Relaxed structures from a DFT study of the MnP-type NiSi(010) / 4 atomic planes of rock-salt TiN(001) / MnP-type NiSi(010) junction

They can include metastable forms and reference structures, such as a clean host or a free molecule. Learned potentials proposed many of the starting structures, and made any amorphous part.

The stack (N64Ni142Si142Ti64), relaxed in r2SCAN under constraints:
412
Lattice="11.751 0 0 0.5616 12.142 0 0 0 45" pbc="T T F"
Si 10.04 0.251 6.5
Ni 6.264 0.564 6.5
Si 1.44 0.651 6.5
Ni 3.647 1.17 6.5
Si 5.452 2.68 6.5
Ni 1.676 2.992 6.5
Si 8.603 3.08 6.5
Ni 10.81 3.599 6.5
Si 0.864 5.108 6.5
Ni 8.838 5.42 6.5
Si 4.015 5.508 6.5
Ni 6.222 6.027 6.5
Si 8.027 7.536 6.5
Ni 4.25 7.849 6.5
Si 11.178 7.937 6.5
Ni 1.634 8.456 6.5
Si 3.439 9.965 6.5
Ni 11.413 10.277 6.5
Si 6.59 10.365 6.5
Ni 8.797 10.884 6.5
Si 7.971 0.305 8.167
Ni 9.777 1.814 8.167
Si 0.233 2.333 8.167
Ni 7.16 2.421 8.167
Si 3.383 2.733 8.167
Ni 5.188 4.243 8.167
Ni 2.572 4.849 8.167
Si 7.396 4.762 8.167
Si 10.546 5.162 8.167
Ni 0.6 6.671 8.167
Si 2.807 7.19 8.167
Ni 9.735 7.278 8.167
Si 5.958 7.59 8.167
Ni 7.763 9.1 8.167
Si 9.97 9.618 8.167
Ni 5.147 9.706 8.167
Si 1.37 10.019 8.167
Ni 3.175 11.528 8.167
Si 5.382 12.047 8.167
Ni 12.31 12.135 8.167
Si 10.04 0.251 9.835
Ni 6.264 0.564 9.835
Si 1.44 0.651 9.835
Ni 3.647 1.17 9.835
Si 5.452 2.68 9.835
Ni 1.676 2.992 9.835
Si 8.603 3.08 9.835
Ni 10.81 3.599 9.835
Si 0.864 5.108 9.835
Ni 8.838 5.42 9.835
Si 4.015 5.508 9.835
Ni 6.222 6.027 9.835
Si 8.027 7.536 9.835
Ni 4.25 7.849 9.835
Si 11.178 7.937 9.835
Ni 1.634 8.456 9.835
Si 3.439 9.965 9.835
Ni 11.413 10.277 9.835
Si 6.59 10.365 9.835
Ni 8.797 10.884 9.835
Ni 11.736 0.02 11.538
Si 7.977 0.338 11.471
Ni 9.756 1.827 11.543
Si 0.201 2.349 11.492
Ni 7.156 2.429 11.513
Si 3.404 2.729 11.512
Ni 5.201 4.229 11.484
Si 7.437 4.714 11.504
Ni 2.567 4.843 11.499
Si 10.529 5.155 11.488
Ni 0.581 6.683 11.481
Si 2.797 7.174 11.485
Ni 9.732 7.264 11.468
Si 5.951 7.576 11.494
Ni 7.758 9.087 11.517
Si 9.976 9.623 11.491
Ni 5.149 9.711 11.489
Si 1.351 10.046 11.492
Ni 3.184 11.541 11.492
Si 5.389 12.091 11.516
Si 1.487 0.71 13.129
Ni 1.646 3.008 13.123
Si 0.793 5.107 13.115
Si 4.059 5.481 13.135
Ni 6.255 5.933 13.11
Si 8.049 7.396 13.077
Ni 4.237 7.829 13.137
Si 11.127 7.961 13.142
Ni 1.596 8.454 13.121
Si 3.428 9.95 13.134
Si 6.605 10.428 13.1
Ni 8.813 10.935 13.112
Ni 6.305 0.621 13.193
Ni 3.691 1.207 13.214
Si 5.526 2.749 13.246
Ni 10.802 3.616 13.166
Ni 8.853 5.312 13.232
Ni 11.38 10.326 13.166
Si 10.011 0.381 13.302
Si 8.611 2.988 13.274
Ni 7.752 9.029 14.575
Ni 0.016 0.057 14.696
Ni 2.526 4.84 14.675
Si 2.695 7.132 14.71
Si 5.9 7.49 14.731
Si 9.889 9.62 14.738
Ni 5.184 9.694 14.723
Si 1.362 10.071 14.732
Si 8.013 0.368 14.818
Si 3.404 2.828 14.785
Ni 0.493 6.661 14.774
Ni 9.731 7.216 14.813
Ni 3.182 11.509 14.787
Si 5.406 11.953 14.779
Si 0.146 2.43 14.907
Ni 5.234 4.27 14.971
Si 7.389 4.842 15.023
Si 10.554 5.057 14.999
Ni 7.259 2.543 15.061
Ni 9.809 1.547 15.612
Si 7.193 10.545 16.145
Ni 6.281 0.626 16.247
Ni 3.727 1.165 16.182
Si 7.863 7.439 16.181
Ni 4.168 7.85 16.186
Ni 1.626 8.459 16.241
Ni 11.397 10.234 16.218
Si 1.521 0.741 16.284
Si 0.961 5.118 16.349
Si 3.868 5.564 16.367
Ni 1.824 2.982 16.471
Si 11.184 7.984 16.475
Si 3.286 10.007 16.519
Ni 8.893 5.479 16.578
Si 5.375 2.666 16.669
Ni 6.064 6.204 16.671
Si 8.712 3.213 16.794
Ni 11.039 3.556 16.777
Ni 9.054 9.19 16.898
Si 10.997 0.099 17.011
Ni 9.077 11.828 16.956
Si 5.481 9.311 17.169
N 5.447 3.055 18.499
N 8.355 3.003 18.606
Ti 1.426 10.515 18.58
Ti 6.773 1.403 18.818
Ti 1.037 1.533 18.791
Ti 3.862 1.475 18.841
Ti 9.812 1.572 18.79
N 11.312 3.048 18.807
N 2.495 3.058 18.824
Ti 1.094 4.558 18.833
Ti 3.985 4.552 18.832
Ti 7.051 4.656 18.808
N 5.629 6.091 18.777
N 8.586 6.089 18.788
Ti 4.093 7.503 18.843
Ti 7.284 10.676 18.812
N 8.823 12.129 18.844
Ti 10.014 4.665 18.925
N 2.626 6.093 18.934
Ti 1.192 7.561 18.919
Ti 7.204 7.598 18.855
Ti 10.088 7.56 18.858
N 5.703 9.1 18.931
N 8.701 9.12 18.866
Ti 10.258 10.542 18.886
N 5.821 12.112 18.902
N 11.773 12.12 18.879
N 2.35 0.002 18.968
N 11.463 6.066 18.978
N 2.768 9.073 19.04
N 11.654 9.126 19.027
Ti 4.268 10.713 18.986
N 6.842 1.511 20.846
Ti 8.368 3.01 20.835
N 6.995 4.555 20.842
Ti 8.278 0.015 20.927
N 3.906 1.526 20.923
N 9.794 1.519 20.89
Ti 5.467 3.062 20.864
N 9.928 4.549 20.932
N 4.053 4.555 20.919
Ti 5.587 6.072 20.928
N 7.271 10.623 20.942
Ti 5.309 0.003 21.001
N 0.97 1.527 20.958
Ti 2.521 3.048 21
Ti 11.327 3.018 20.961
N 1.115 4.553 20.982
Ti 2.667 6.06 20.994
Ti 8.517 6.073 20.954
Ti 11.48 6.081 21.034
N 1.25 7.583 20.991
N 4.186 7.585 20.969
N 7.135 7.597 20.956
N 10.072 7.6 20.972
Ti 5.713 9.083 20.969
Ti 8.679 9.115 20.984
N 1.397 10.631 21.032
N 10.217 10.63 20.962
Ti 11.76 12.137 20.964
Ti 2.764 9.102 21.056
Ti 11.643 9.151 21.057
N 4.318 10.622 21.057
Ti 2.885 12.133 21.052
Ti 3.909 1.523 23.045
Ti 6.855 1.528 22.958
Ti 9.798 1.514 23.042
N 5.453 3.039 23.018
N 8.38 3.025 23.015
Ti 4.05 4.547 23.031
Ti 9.901 4.514 23.043
Ti 7 4.557 22.967
N 8.241 0.001 23.051
N 11.187 0.004 23.124
Ti 0.973 1.518 23.128
N 2.517 3.038 23.114
N 11.323 3.021 23.104
Ti 1.097 4.528 23.122
N 5.599 6.072 23.074
N 8.531 6.072 23.103
N 11.454 6.068 23.1
Ti 1.262 7.593 23.105
Ti 4.223 7.603 23.113
Ti 7.142 7.61 23.113
Ti 10.042 7.603 23.104
N 5.733 9.111 23.139
N 8.664 9.122 23.128
Ti 7.255 10.606 23.092
Ti 10.198 10.642 23.08
N 5.869 12.139 23.095
N 2.374 0 23.194
N 2.655 6.067 23.152
N 2.788 9.104 23.205
N 11.603 9.117 23.174
Ti 1.401 10.642 23.228
Ti 4.316 10.598 23.165
N 6.832 1.51 25.03
N 7.008 4.54 24.993
Ti 5.385 0.111 25.097
N 9.741 1.528 25.098
N 9.888 4.482 25.069
Ti 11.428 6.179 25.122
Ti 8.223 0.024 25.198
Ti 2.417 0.084 25.236
N 3.968 1.529 25.233
Ti 11.201 2.931 25.22
Ti 2.601 3.027 25.189
Ti 5.486 3.019 25.179
Ti 8.294 2.979 25.197
N 1.091 4.534 25.165
N 4.09 4.561 25.175
Ti 5.625 5.984 25.17
Ti 8.532 5.952 25.238
N 1.221 7.568 25.197
N 4.213 7.577 25.211
N 7.14 7.585 25.178
N 10.05 7.601 25.169
Ti 2.728 8.997 25.241
Ti 11.563 9.086 25.244
N 7.248 10.647 25.238
Ti 11.673 12.126 25.235
N 1.016 1.53 25.28
Ti 2.688 6.125 25.268
Ti 8.719 9.138 25.274
Ti 5.747 9.151 25.262
N 10.186 10.659 25.261
N 4.298 10.591 25.434
N 1.395 10.648 25.562
Si 0.89 4.724 26.917
Si 6.962 7.693 27.043
Ni 4.477 7.274 27.106
Ni 4.448 4.636 27.15
Si 4.661 10.805 27.248
Ni 6.988 11.152 27.256
Ni 1.459 1.654 27.379
Si 1.332 10.256 27.396
Ni 4.268 0.929 27.452
Si 6.584 3.418 27.557
Si 10.45 5.422 27.571
Ni 9.539 10.596 27.558
Si 8.098 0.584 27.69
Si 11.009 1.005 27.685
Ni 8.777 3.879 27.824
Ni 6.777 5.673 27.813
Ni 2.234 8.21 27.811
Si 9.219 8.369 27.783
Si 3.252 2.891 27.866
Ni 11.315 3.28 27.896
Si 2.591 5.991 27.926
Ni 11.432 8.758 27.89
Ni 5.761 9.148 28.446
Si 2.784 0.292 29.028
Si 5.936 0.502 29.039
Ni 3.211 10.135 28.988
Si 7.854 10.039 29.137
Ni 1.188 11.861 29.088
Ni 5.122 2.664 29.223
Si 3.967 7.963 29.238
Ni 7.626 2.102 29.287
Si 1.302 2.927 29.332
Ni 0.582 5.131 29.348
Si 5.286 5.068 29.309
Si 8.499 5.518 29.302
Ni 10.318 6.961 29.259
Si 0.796 7.393 29.28
Ni 7.718 7.645 29.35
Si 11.102 10.423 29.272
Ni 9.657 0.287 29.376
Si 9.83 2.566 29.36
Ni 3.15 4.47 29.486
Ni 4.248 0.756 30.819
Si 5.969 7.968 30.752
Ni 11.392 8.797 30.84
Si 1.478 10.337 30.809
Si 4.566 10.573 30.774
Si 7.933 0.55 30.941
Si 11.199 0.923 30.92
Ni 1.648 1.374 30.949
Ni 11.378 3.274 30.916
Si 6.512 3.406 30.909
Ni 8.732 3.904 30.925
Si 10.563 5.398 30.914
Ni 6.772 5.77 30.886
Ni 4.211 6.381 30.939
Ni 2.259 8.21 30.864
Si 9.188 8.297 30.921
Ni 9.348 10.597 30.935
Ni 6.754 11.201 30.877
Si 3.446 2.836 30.978
Si 2.003 5.878 30.959
Si 2.831 0.158 32.55
Ni 3.152 4.531 32.534
Si 0.778 7.538 32.537
Ni 7.688 7.607 32.515
Ni 5.709 9.414 32.511
Ni 3.11 10.017 32.538
Si 11.108 10.317 32.542
Ni 9.708 0.288 32.559
Si 5.92 0.596 32.562
Ni 7.722 2.129 32.571
Si 9.937 2.622 32.567
Ni 5.124 2.708 32.588
Si 1.341 3.022 32.559
Si 5.369 5.067 32.564
Ni 0.54 5.157 32.559
Si 8.493 5.49 32.56
Ni 10.324 6.986 32.561
Si 3.931 7.925 32.582
Si 7.903 9.937 32.562
Ni 1.154 11.816 32.571
Si 8.006 0.553 34.219
Ni 4.23 0.866 34.219
Si 11.157 0.953 34.219
Ni 1.613 1.472 34.219
Si 3.418 2.982 34.219
Ni 11.393 3.294 34.219
Si 6.569 3.382 34.219
Ni 8.776 3.901 34.219
Si 10.581 5.41 34.219
Ni 6.804 5.722 34.219
Si 1.981 5.81 34.219
Ni 4.188 6.329 34.219
Si 5.993 7.838 34.219
Ni 2.216 8.151 34.219
Si 9.144 8.239 34.219
Ni 11.351 8.758 34.219
Si 1.405 10.267 34.219
Ni 9.379 10.579 34.219
Si 4.556 10.667 34.219
Ni 6.763 11.186 34.219
Si 2.787 0.207 35.886
Ni 9.714 0.295 35.886
Si 5.937 0.607 35.886
Ni 7.742 2.116 35.886
Si 9.95 2.635 35.886
Ni 5.126 2.723 35.886
Si 1.349 3.035 35.886
Ni 3.154 4.545 35.886
Si 5.361 5.064 35.886
Ni 0.538 5.151 35.886
Si 8.512 5.464 35.886
Ni 10.317 6.973 35.886
Si 0.773 7.492 35.886
Ni 7.701 7.58 35.886
Si 3.924 7.892 35.886
Ni 5.729 9.402 35.886
Si 7.936 9.92 35.886
Ni 3.113 10.008 35.886
Si 11.087 10.321 35.886
Ni 1.141 11.83 35.886
Si 8.006 0.553 37.553
Ni 4.23 0.866 37.553
Si 11.157 0.953 37.553
Ni 1.613 1.472 37.553
Si 3.418 2.982 37.553
Ni 11.393 3.294 37.553
Si 6.569 3.382 37.553
Ni 8.776 3.901 37.553
Si 10.581 5.41 37.553
Ni 6.804 5.722 37.553
Si 1.981 5.81 37.553
Ni 4.188 6.329 37.553
Si 5.993 7.838 37.553
Ni 2.216 8.151 37.553
Si 9.144 8.239 37.553
Ni 11.351 8.758 37.553
Si 1.405 10.267 37.553
Ni 9.379 10.579 37.553
Si 4.556 10.667 37.553
Ni 6.763 11.186 37.553

The stack (N64Ni142Si142Ti64), relaxed in r2SCAN under constraints:
412
Lattice="11.751 0 0 0.5616 12.142 0 0 0 45" pbc="T T F"
Si 10.04 0.251 6.5
Ni 6.264 0.564 6.5
Si 1.44 0.651 6.5
Ni 3.647 1.17 6.5
Si 5.452 2.68 6.5
Ni 1.676 2.992 6.5
Si 8.603 3.08 6.5
Ni 10.81 3.599 6.5
Si 0.864 5.108 6.5
Ni 8.838 5.42 6.5
Si 4.015 5.508 6.5
Ni 6.222 6.027 6.5
Si 8.027 7.536 6.5
Ni 4.25 7.849 6.5
Si 11.178 7.937 6.5
Ni 1.634 8.456 6.5
Si 3.439 9.965 6.5
Ni 11.413 10.277 6.5
Si 6.59 10.365 6.5
Ni 8.797 10.884 6.5
Si 7.971 0.305 8.167
Ni 9.777 1.814 8.167
Si 0.233 2.333 8.167
Ni 7.16 2.421 8.167
Si 3.383 2.733 8.167
Ni 5.188 4.243 8.167
Ni 2.572 4.849 8.167
Si 7.396 4.762 8.167
Si 10.546 5.162 8.167
Ni 0.6 6.671 8.167
Si 2.807 7.19 8.167
Ni 9.735 7.278 8.167
Si 5.958 7.59 8.167
Ni 7.763 9.1 8.167
Si 9.97 9.618 8.167
Ni 5.147 9.706 8.167
Si 1.37 10.019 8.167
Ni 3.175 11.528 8.167
Si 5.382 12.047 8.167
Ni 12.31 12.135 8.167
Si 10.04 0.251 9.835
Ni 6.264 0.564 9.835
Si 1.44 0.651 9.835
Ni 3.647 1.17 9.835
Si 5.452 2.68 9.835
Ni 1.676 2.992 9.835
Si 8.603 3.08 9.835
Ni 10.81 3.599 9.835
Si 0.864 5.108 9.835
Ni 8.838 5.42 9.835
Si 4.015 5.508 9.835
Ni 6.222 6.027 9.835
Si 8.027 7.536 9.835
Ni 4.25 7.849 9.835
Si 11.178 7.937 9.835
Ni 1.634 8.456 9.835
Si 3.439 9.965 9.835
Ni 11.413 10.277 9.835
Si 6.59 10.365 9.835
Ni 8.797 10.884 9.835
Ni 11.736 0.02 11.539
Si 7.976 0.337 11.472
Ni 9.756 1.826 11.543
Si 0.202 2.348 11.491
Ni 7.156 2.428 11.514
Si 3.403 2.728 11.513
Ni 5.2 4.228 11.485
Si 7.437 4.713 11.504
Ni 2.568 4.842 11.498
Si 10.53 5.155 11.488
Ni 0.582 6.683 11.48
Si 2.799 7.174 11.486
Ni 9.732 7.264 11.467
Si 5.95 7.576 11.495
Ni 7.758 9.086 11.516
Si 9.976 9.622 11.49
Ni 5.149 9.71 11.49
Si 1.351 10.046 11.492
Ni 3.184 11.54 11.493
Si 5.389 12.09 11.517
Si 1.487 0.71 13.13
Ni 1.646 3.008 13.124
Si 0.795 5.106 13.113
Si 4.058 5.479 13.137
Ni 6.255 5.931 13.109
Si 8.049 7.396 13.076
Ni 4.237 7.827 13.14
Si 11.128 7.959 13.141
Ni 1.596 8.454 13.12
Si 3.429 9.949 13.136
Si 6.606 10.425 13.101
Ni 8.813 10.932 13.114
Ni 6.305 0.62 13.194
Ni 3.69 1.207 13.216
Si 5.526 2.748 13.247
Ni 10.803 3.616 13.164
Ni 8.852 5.311 13.232
Ni 11.38 10.324 13.166
Si 10.01 0.379 13.302
Si 8.613 2.986 13.275
Ni 7.753 9.024 14.58
Ni 0.014 0.056 14.694
Ni 2.522 4.84 14.681
Si 2.693 7.131 14.709
Si 5.904 7.486 14.732
Si 9.889 9.615 14.737
Ni 5.187 9.691 14.722
Si 1.36 10.069 14.734
Si 8.013 0.366 14.819
Si 3.4 2.829 14.79
Ni 0.492 6.657 14.775
Ni 9.732 7.212 14.811
Ni 3.18 11.507 14.789
Si 5.406 11.95 14.779
Si 0.141 2.434 14.911
Ni 5.235 4.268 14.972
Si 7.389 4.84 15.023
Si 10.556 5.052 14.995
Ni 7.26 2.542 15.063
Ni 9.807 1.544 15.618
Si 7.196 10.544 16.146
Ni 6.282 0.624 16.246
Ni 3.726 1.163 16.177
Si 7.867 7.43 16.185
Ni 4.17 7.849 16.18
Ni 1.624 8.455 16.241
Ni 11.393 10.23 16.22
Si 1.518 0.746 16.276
Si 0.956 5.115 16.354
Si 3.871 5.565 16.366
Ni 1.822 2.982 16.483
Si 11.182 7.978 16.478
Si 3.287 10.001 16.516
Ni 8.902 5.47 16.573
Si 5.375 2.661 16.671
Ni 6.067 6.2 16.674
Si 8.708 3.208 16.801
Ni 11.031 3.557 16.784
Ni 9.055 9.186 16.899
Si 10.999 0.096 17.01
Ni 9.077 11.829 16.96
Si 5.483 9.307 17.167
N 5.446 3.049 18.5
N 8.352 3 18.618
Ti 1.421 10.509 18.6
Ti 6.771 1.399 18.82
Ti 1.027 1.525 18.783
Ti 3.857 1.466 18.842
Ti 9.807 1.567 18.798
N 11.303 3.042 18.82
N 2.487 3.05 18.807
Ti 1.082 4.549 18.839
Ti 3.982 4.543 18.829
Ti 7.048 4.647 18.835
N 5.627 6.082 18.78
N 8.578 6.076 18.817
Ti 4.085 7.493 18.83
Ti 7.28 10.669 18.812
N 8.82 12.125 18.849
Ti 9.997 4.65 18.94
N 2.617 6.082 18.925
Ti 1.183 7.549 18.912
Ti 10.08 7.549 18.866
Ti 7.195 7.584 18.857
N 5.701 9.092 18.929
N 8.695 9.111 18.865
Ti 10.253 10.537 18.876
N 5.82 12.106 18.897
N 11.768 12.117 18.877
N 11.45 6.053 18.983
N 2.766 9.06 19.029
N 11.646 9.115 19.02
Ti 4.266 10.705 18.98
N 2.908 12.138 18.959
Ti 5.455 3.046 20.845
Ti 8.271 0.003 20.935
N 3.903 1.52 20.907
N 6.839 1.506 20.851
N 9.789 1.514 20.896
Ti 8.371 3.009 20.869
N 4.045 4.543 20.912
N 6.988 4.544 20.876
Ti 5.577 6.06 20.932
N 7.267 10.619 20.943
N 0.966 1.521 20.953
Ti 2.513 3.039 20.977
Ti 11.326 3.014 20.985
N 1.108 4.545 20.987
N 9.924 4.541 20.966
Ti 2.658 6.045 20.977
Ti 8.514 6.068 20.99
Ti 11.475 6.068 21.031
N 1.245 7.574 20.982
N 4.181 7.577 20.958
N 7.129 7.59 20.954
N 10.069 7.592 20.971
Ti 2.762 9.092 21.043
Ti 5.713 9.083 20.97
Ti 8.669 9.113 20.981
Ti 11.635 9.145 21.044
N 1.394 10.622 21.015
N 4.315 10.616 21.05
N 10.214 10.625 20.952
Ti 2.883 12.127 21.045
Ti 5.87 12.139 20.998
Ti 11.759 12.135 20.961
Ti 3.922 1.526 23.024
Ti 6.852 1.537 22.973
Ti 9.795 1.512 23.047
N 5.449 3.033 23.029
Ti 4.041 4.526 23.014
Ti 6.979 4.522 22.989
Ti 0.976 1.502 23.119
N 2.507 3.024 23.109
N 8.382 3.027 23.056
N 11.323 3.014 23.117
Ti 1.094 4.525 23.124
Ti 9.9 4.518 23.097
N 2.642 6.058 23.138
N 5.589 6.06 23.052
N 8.522 6.071 23.105
N 11.457 6.065 23.111
Ti 1.269 7.594 23.089
Ti 4.198 7.594 23.097
Ti 7.129 7.615 23.091
Ti 10.049 7.617 23.084
N 8.657 9.116 23.121
Ti 7.25 10.604 23.091
Ti 10.196 10.63 23.07
N 5.871 12.134 23.095
N 8.799 12.138 23.055
N 11.747 12.134 23.109
N 2.789 9.103 23.194
N 5.723 9.104 23.15
N 11.606 9.113 23.158
Ti 1.401 10.626 23.208
Ti 4.325 10.59 23.153
N 2.937 12.13 23.182
N 6.847 1.511 25.036
Ti 5.382 0.101 25.117
N 3.939 1.519 25.114
N 9.753 1.51 25.096
N 6.994 4.539 25.103
N 4.056 4.551 25.119
Ti 5.544 5.979 25.092
Ti 8.514 6.085 25.144
Ti 11.472 6.22 25.125
N 10.054 7.604 25.145
Ti 8.234 -0.001 25.174
Ti 2.438 0.077 25.211
Ti 8.287 2.941 25.244
Ti 11.25 2.869 25.211
Ti 2.603 3.026 25.206
N 1.085 4.511 25.178
N 9.915 4.528 25.191
N 1.229 7.58 25.174
N 4.191 7.567 25.164
N 7.115 7.585 25.249
Ti 2.736 8.988 25.244
Ti 11.551 9.085 25.227
N 7.255 10.636 25.247
N 10.188 10.641 25.243
Ti 11.676 12.096 25.212
N 1.015 1.499 25.277
Ti 5.446 2.98 25.314
Ti 2.648 6.102 25.287
Ti 5.763 9.097 25.28
Ti 8.714 9.152 25.251
N 4.327 10.597 25.481
N 1.396 10.62 25.556
Si 0.773 4.737 26.94
Ni 4.224 4.672 27.029
Ni 4.412 7.274 27.03
Ni 6.829 4.879 27.098
Si 10.123 4.863 27.051
Si 6.817 7.233 27.13
Ni 1.547 1.559 27.338
Si 4.783 10.732 27.284
Ni 7.099 11.076 27.274
Si 1.356 10.154 27.384
Ni 4.721 0.831 27.639
Ni 9.556 10.445 27.611
Si 8.233 0.534 27.731
Si 11.082 0.827 27.699
Si 6.48 2.686 27.703
Si 9.251 8.179 27.688
Si 3.484 2.701 27.812
Ni 2.233 8.112 27.828
Ni 11.458 8.612 27.845
Ni 11.362 3.111 27.884
Ni 8.696 3.353 27.886
Si 2.544 5.892 27.966
Ni 5.843 8.935 28.356
Si 2.901 0.18 28.908
Si 8.374 5.284 29.028
Ni 3.312 10.002 28.972
Si 5.519 4.756 29.067
Ni 10.299 6.679 29.063
Si 7.889 9.858 29.139
Ni 1.298 11.711 29.07
Si 0.771 7.206 29.236
Si 4.036 7.824 29.197
Si 6.13 0.222 29.258
Si 1.439 2.784 29.265
Ni 7.816 7.491 29.292
Si 11.206 10.242 29.26
Ni 9.747 0.078 29.429
Si 9.964 2.326 29.424
Ni 3.321 4.296 29.406
Ni 0.693 4.941 29.362
Ni 7.739 1.822 29.542
Ni 5.221 2.431 29.532
Si 6.074 7.779 30.706
Ni 4.309 0.533 30.819
Ni 8.839 3.754 30.836
Si 10.631 5.241 30.807
Ni 6.868 5.594 30.802
Ni 4.343 6.196 30.828
Ni 2.325 8.024 30.81
Ni 11.483 8.607 30.827
Si 1.578 10.161 30.777
Si 4.644 10.366 30.793
Si 11.315 0.744 30.923
Ni 1.748 1.198 30.9
Ni 11.494 3.108 30.89
Si 2.145 5.68 30.907
Si 9.305 8.023 30.867
Ni 9.473 10.335 30.946
Si 3.468 2.674 30.985
Si 6.654 3.317 30.976
Ni 6.848 10.93 30.993
Si 8.044 0.242 31.063
Ni 7.831 1.948 32.548
Ni 5.213 2.542 32.538
Si 10.039 2.457 32.53
Si 1.434 2.834 32.541
Ni 3.256 4.356 32.531
Si 5.462 4.938 32.527
Ni 0.644 4.979 32.498
Si 8.603 5.28 32.514
Ni 10.424 6.779 32.53
Si 0.877 7.339 32.502
Ni 7.784 7.379 32.496
Si 4.018 7.694 32.527
Ni 5.799 9.182 32.504
Ni 3.196 9.798 32.532
Si 11.216 10.112 32.535
Si 3.476 12.096 32.533
Ni 9.833 0.085 32.558
Si 5.995 0.422 32.57
Si 8.016 9.676 32.573
Ni 1.254 11.622 32.553
Si 8.105 0.355 34.199
Ni 4.328 0.667 34.199
Si 11.255 0.755 34.199
Ni 1.711 1.274 34.199
Si 3.517 2.783 34.199
Ni 11.491 3.096 34.199
Si 6.667 3.183 34.199
Ni 8.874 3.702 34.199
Si 10.68 5.212 34.199
Ni 6.903 5.524 34.199
Si 2.079 5.612 34.199
Ni 4.286 6.131 34.199
Si 6.092 7.64 34.199
Ni 2.315 7.952 34.199
Si 9.242 8.04 34.199
Ni 11.449 8.559 34.199
Si 1.503 10.068 34.199
Ni 9.478 10.381 34.199
Si 4.654 10.469 34.199
Ni 6.861 10.987 34.199
Si 2.885 0.008 35.866
Ni 9.812 0.096 35.866
Si 6.035 0.409 35.866
Ni 7.841 1.918 35.866
Si 10.048 2.437 35.866
Ni 5.224 2.525 35.866
Si 1.447 2.837 35.866
Ni 3.253 4.346 35.866
Si 5.46 4.865 35.866
Ni 0.636 4.953 35.866
Si 8.61 5.265 35.866
Ni 10.416 6.775 35.866
Si 0.872 7.293 35.866
Ni 7.799 7.381 35.866
Si 4.022 7.694 35.866
Ni 5.828 9.203 35.866
Si 8.035 9.722 35.866
Ni 3.211 9.81 35.866
Si 11.185 10.122 35.866
Ni 1.24 11.631 35.866
Si 8.105 0.355 37.534
Ni 4.328 0.667 37.534
Si 11.255 0.755 37.534
Ni 1.711 1.274 37.534
Si 3.517 2.783 37.534
Ni 11.491 3.096 37.534
Si 6.667 3.183 37.534
Ni 8.874 3.702 37.534
Si 10.68 5.212 37.534
Ni 6.903 5.524 37.534
Si 2.079 5.612 37.534
Ni 4.286 6.131 37.534
Si 6.092 7.64 37.534
Ni 2.315 7.952 37.534
Si 9.242 8.04 37.534
Ni 11.449 8.559 37.534
Si 1.503 10.068 37.534
Ni 9.478 10.381 37.534
Si 4.654 10.469 37.534
Ni 6.861 10.987 37.534
